Relaxed structures: Fm-3m ScS(100) on Fm-3m CaF2(110)

3 cells of ScS(100) on 2 of CaF2(110), with [011] along [1-10]; the film is strained by +4.3% and −1.7% in the plane and −0.2% along its normal. The learned potential PET-MAD placed the film on the substrate, for up to three pairs of terminations. DFT then relaxed up to 6 Å on each side of the interface, with the rest of the substrate held and the rest of the film rigid, and the same atoms of each slab alone.

The interface (20 Ca, 40 F, 15 S and 15 Sc atoms), relaxed in r2SCAN+rVV10:
90
Lattice="3.8374 0 0 0 10.8537 0 0 0 44.8" pbc="T T F"
F 0.003 1.426 7.294
F 0.003 4 7.302
F 0.003 6.853 7.294
F 0.003 9.427 7.302
Ca 1.921 2.713 7.481
Ca 1.921 8.14 7.481
Ca 0.001 0 9.153
Ca 0.001 5.427 9.153
F 1.921 1.349 9.256
F 1.921 4.078 9.258
F 1.921 6.775 9.256
F 1.921 9.505 9.258
F 0.001 1.355 11.139
F 0.001 4.071 11.14
F 0.001 6.782 11.139
F 0.001 9.498 11.14
Ca 1.919 2.713 11.175
Ca 1.919 8.14 11.175
Ca 0 0 13.069
F 1.919 1.357 13.069
F 1.919 4.07 13.069
Ca 0 5.427 13.069
F 1.919 6.784 13.069
F 1.919 9.497 13.069
F 0 1.357 14.988
Ca 1.919 2.713 14.988
F 0 4.07 14.988
F 0 6.784 14.988
Ca 1.919 8.14 14.988
F 0 9.497 14.988
Ca 0 0 16.907
F 1.919 1.357 16.907
F 1.919 4.07 16.907
Ca 0 5.427 16.907
F 1.919 6.784 16.907
F 1.919 9.497 16.907
F 0 1.357 18.825
Ca 1.919 2.713 18.825
F 0 4.07 18.825
F 0 6.784 18.825
Ca 1.919 8.14 18.825
F 0 9.497 18.825
F 1.919 1.317 20.674
F 1.919 4.111 20.674
Ca 0 5.46 20.719
Ca 0 10.821 20.719
F 1.919 6.818 20.822
F 1.919 9.463 20.822
F 0 1.375 22.513
F 0 4.053 22.513
Ca 1.919 2.714 22.561
F 0 6.801 22.761
F 0 9.48 22.761
Ca 1.919 8.141 22.875
Ca 0 0.167 24.431
F 1.919 1.384 24.388
F 1.919 4.044 24.389
Ca 0 5.261 24.431
F 1.919 6.61 24.876
F 1.919 9.673 24.876
S 0 8.142 27.015
S 0 0.896 27.061
S 0 4.535 27.062
Sc 1.919 2.716 27.244
Sc 1.919 6.48 27.181
Sc 1.919 9.804 27.181
Sc 0 1.004 29.675
S 1.919 2.715 29.727
Sc 0 4.427 29.675
S 1.919 6.321 29.714
Sc 0 8.143 29.653
S 1.919 9.964 29.714
S 0 0.907 32.282
Sc 1.919 2.716 32.282
S 0 4.525 32.282
Sc 1.919 6.334 32.282
S 0 8.143 32.282
Sc 1.919 9.952 32.282
S 1.921 2.713 34.818
S 1.921 6.331 34.818
S 1.921 9.949 34.818
Sc 0.005 0.905 34.892
Sc 0.005 4.523 34.892
Sc 0.005 8.141 34.892
Sc 1.922 2.711 37.276
Sc 1.922 6.329 37.276
Sc 1.922 9.947 37.276
S 0.004 0.903 37.562
S 0.004 4.521 37.562
S 0.004 8.139 37.562

The strained slab of Fm-3m ScS(100) alone (15 S and 15 Sc atoms), relaxed in r2SCAN+rVV10:
30
Lattice="3.8374 0 0 0 10.8537 0 0 0 24" pbc="T T F"
S 0.001 0.913 6.681
S 0.001 4.531 6.681
S 0.001 8.149 6.681
Sc 1.92 2.724 7.012
Sc 1.92 6.338 7.012
Sc 1.92 9.957 7.012
Sc 0.003 0.911 9.367
Sc 0.003 4.53 9.367
Sc 0.003 8.153 9.367
S 1.922 2.722 9.466
S 1.922 6.341 9.466
S 1.922 9.958 9.466
S 0.005 0.916 12.003
Sc 1.923 2.725 12.003
S 0.005 4.534 12.003
Sc 1.923 6.343 12.003
S 0.005 8.152 12.003
Sc 1.923 9.961 12.003
S 1.925 2.722 14.54
S 1.925 6.34 14.54
S 1.925 9.957 14.54
Sc 0.01 0.914 14.613
Sc 0.01 4.532 14.613
Sc 0.01 8.15 14.613
Sc 1.927 2.72 16.997
Sc 1.927 6.338 16.997
Sc 1.927 9.956 16.997
S 0.008 0.912 17.284
S 0.008 4.53 17.284
S 0.008 8.148 17.284
